Relaxed structures from a DFT study of atomic F adsorbed on Ir(111)

They can include metastable forms and reference structures, such as a clean host or a free molecule. Learned potentials proposed many of the starting structures, and made any amorphous part.

A slab (FIr96), relaxed in rev-vdW-DF2 with the first 64 atoms held:
97
Lattice="10.9144 0 0 -5.4572 9.4522 0 0 0 27.5" pbc="T T F"
Ir 1.364 0.788 6
Ir 4.093 0.788 6
Ir 6.822 0.788 6
Ir 9.55 0.788 6
Ir 0 3.151 6
Ir 2.729 3.151 6
Ir 5.457 3.151 6
Ir 8.186 3.151 6
Ir -1.364 5.514 6
Ir 1.364 5.514 6
Ir 4.093 5.514 6
Ir 6.822 5.514 6
Ir -2.729 7.877 6
Ir 0 7.877 6
Ir 2.729 7.877 6
Ir 5.457 7.877 6
Ir 0 0 8.228
Ir 2.729 0 8.228
Ir 5.457 0 8.228
Ir 8.186 0 8.228
Ir -1.364 2.363 8.228
Ir 1.364 2.363 8.228
Ir 4.093 2.363 8.228
Ir 6.822 2.363 8.228
Ir -2.729 4.726 8.228
Ir 0 4.726 8.228
Ir 2.729 4.726 8.228
Ir 5.457 4.726 8.228
Ir -4.093 7.089 8.228
Ir -1.364 7.089 8.228
Ir 1.364 7.089 8.228
Ir 4.093 7.089 8.228
Ir 0 1.575 10.456
Ir 2.729 1.575 10.456
Ir 5.457 1.575 10.456
Ir 8.186 1.575 10.456
Ir -1.364 3.938 10.456
Ir 1.364 3.938 10.456
Ir 4.093 3.938 10.456
Ir 6.822 3.938 10.456
Ir -2.729 6.301 10.456
Ir 0 6.301 10.456
Ir 2.729 6.301 10.456
Ir 5.457 6.301 10.456
Ir -4.093 8.665 10.456
Ir -1.364 8.665 10.456
Ir 1.364 8.665 10.456
Ir 4.093 8.665 10.456
Ir 1.364 0.788 12.684
Ir 4.093 0.788 12.684
Ir 6.822 0.788 12.684
Ir 9.55 0.788 12.684
Ir 0 3.151 12.684
Ir 2.729 3.151 12.684
Ir 5.457 3.151 12.684
Ir 8.186 3.151 12.684
Ir -1.364 5.514 12.684
Ir 1.364 5.514 12.684
Ir 4.093 5.514 12.684
Ir 6.822 5.514 12.684
Ir -2.729 7.877 12.684
Ir 0 7.877 12.684
Ir 2.729 7.877 12.684
Ir 5.457 7.877 12.684
Ir 8.194 0 14.895
Ir -1.358 2.377 14.933
Ir 1.367 2.361 14.901
Ir 4.098 2.359 14.899
Ir 6.829 2.361 14.899
Ir -2.708 4.715 14.934
Ir -0.009 4.714 14.933
Ir 2.731 4.724 14.897
Ir 5.465 4.724 14.899
Ir -4.087 7.083 14.899
Ir -1.359 7.084 14.899
Ir 1.369 7.082 14.896
Ir 4.098 7.086 14.896
Ir -2.723 9.45 14.899
Ir 0.005 9.449 14.899
Ir -5.454 9.451 14.897
Ir 0.03 1.543 17.077
Ir 8.183 1.549 17.076
Ir 2.744 1.567 17.085
Ir 5.47 1.565 17.084
Ir 1.407 3.928 17.077
Ir 4.108 3.931 17.083
Ir 6.807 3.926 17.079
Ir -2.725 6.32 17.079
Ir 0.022 6.317 17.076
Ir 2.742 6.295 17.08
Ir 5.468 6.295 17.081
Ir -4.079 8.655 17.083
Ir -1.349 8.659 17.084
Ir 1.379 8.656 17.085
Ir 4.105 8.656 17.08
Ir -1.351 3.931 17.154
F -1.34 3.924 19.111

A slab (FIr96), relaxed in rev-vdW-DF2 with the first 64 atoms held:
97
Lattice="10.9144 0 0 -5.4572 9.4522 0 0 0 27.5" pbc="T T F"
Ir 1.364 0.788 6
Ir 4.093 0.788 6
Ir 6.822 0.788 6
Ir 9.55 0.788 6
Ir 0 3.151 6
Ir 2.729 3.151 6
Ir 5.457 3.151 6
Ir 8.186 3.151 6
Ir -1.364 5.514 6
Ir 1.364 5.514 6
Ir 4.093 5.514 6
Ir 6.822 5.514 6
Ir -2.729 7.877 6
Ir 0 7.877 6
Ir 2.729 7.877 6
Ir 5.457 7.877 6
Ir 0 0 8.228
Ir 2.729 0 8.228
Ir 5.457 0 8.228
Ir 8.186 0 8.228
Ir -1.364 2.363 8.228
Ir 1.364 2.363 8.228
Ir 4.093 2.363 8.228
Ir 6.822 2.363 8.228
Ir -2.729 4.726 8.228
Ir 0 4.726 8.228
Ir 2.729 4.726 8.228
Ir 5.457 4.726 8.228
Ir -4.093 7.089 8.228
Ir -1.364 7.089 8.228
Ir 1.364 7.089 8.228
Ir 4.093 7.089 8.228
Ir 0 1.575 10.456
Ir 2.729 1.575 10.456
Ir 5.457 1.575 10.456
Ir 8.186 1.575 10.456
Ir -1.364 3.938 10.456
Ir 1.364 3.938 10.456
Ir 4.093 3.938 10.456
Ir 6.822 3.938 10.456
Ir -2.729 6.301 10.456
Ir 0 6.301 10.456
Ir 2.729 6.301 10.456
Ir 5.457 6.301 10.456
Ir -4.093 8.665 10.456
Ir -1.364 8.665 10.456
Ir 1.364 8.665 10.456
Ir 4.093 8.665 10.456
Ir 1.364 0.788 12.684
Ir 4.093 0.788 12.684
Ir 6.822 0.788 12.684
Ir 9.55 0.788 12.684
Ir 0 3.151 12.684
Ir 2.729 3.151 12.684
Ir 5.457 3.151 12.684
Ir 8.186 3.151 12.684
Ir -1.364 5.514 12.684
Ir 1.364 5.514 12.684
Ir 4.093 5.514 12.684
Ir 6.822 5.514 12.684
Ir -2.729 7.877 12.684
Ir 0 7.877 12.684
Ir 2.729 7.877 12.684
Ir 5.457 7.877 12.684
Ir 8.18 0.003 14.891
Ir 1.365 2.362 14.897
Ir 4.091 2.361 14.902
Ir 6.818 2.364 14.895
Ir 9.543 2.365 14.891
Ir 0.003 4.721 14.895
Ir 2.732 4.723 14.898
Ir 5.457 4.727 14.902
Ir -2.728 4.754 14.947
Ir -4.086 7.086 14.904
Ir -1.36 7.086 14.887
Ir 1.369 7.088 14.895
Ir 4.092 7.088 14.897
Ir -5.455 9.45 14.897
Ir -2.724 9.447 14.903
Ir -0.024 9.437 14.948
Ir 0 1.578 17.079
Ir 2.732 1.582 17.082
Ir 5.465 1.581 17.086
Ir 8.189 1.573 17.078
Ir -1.348 3.919 17.081
Ir 1.376 3.925 17.083
Ir 4.105 3.931 17.085
Ir 6.822 3.931 17.085
Ir -2.7 6.281 17.109
Ir 0.056 6.269 17.06
Ir 2.746 6.298 17.083
Ir 5.453 6.296 17.082
Ir -1.334 8.648 17.106
Ir -4.141 8.693 17.052
Ir 1.389 8.661 17.081
Ir 4.091 8.663 17.079
F -2.17 7.555 18.83
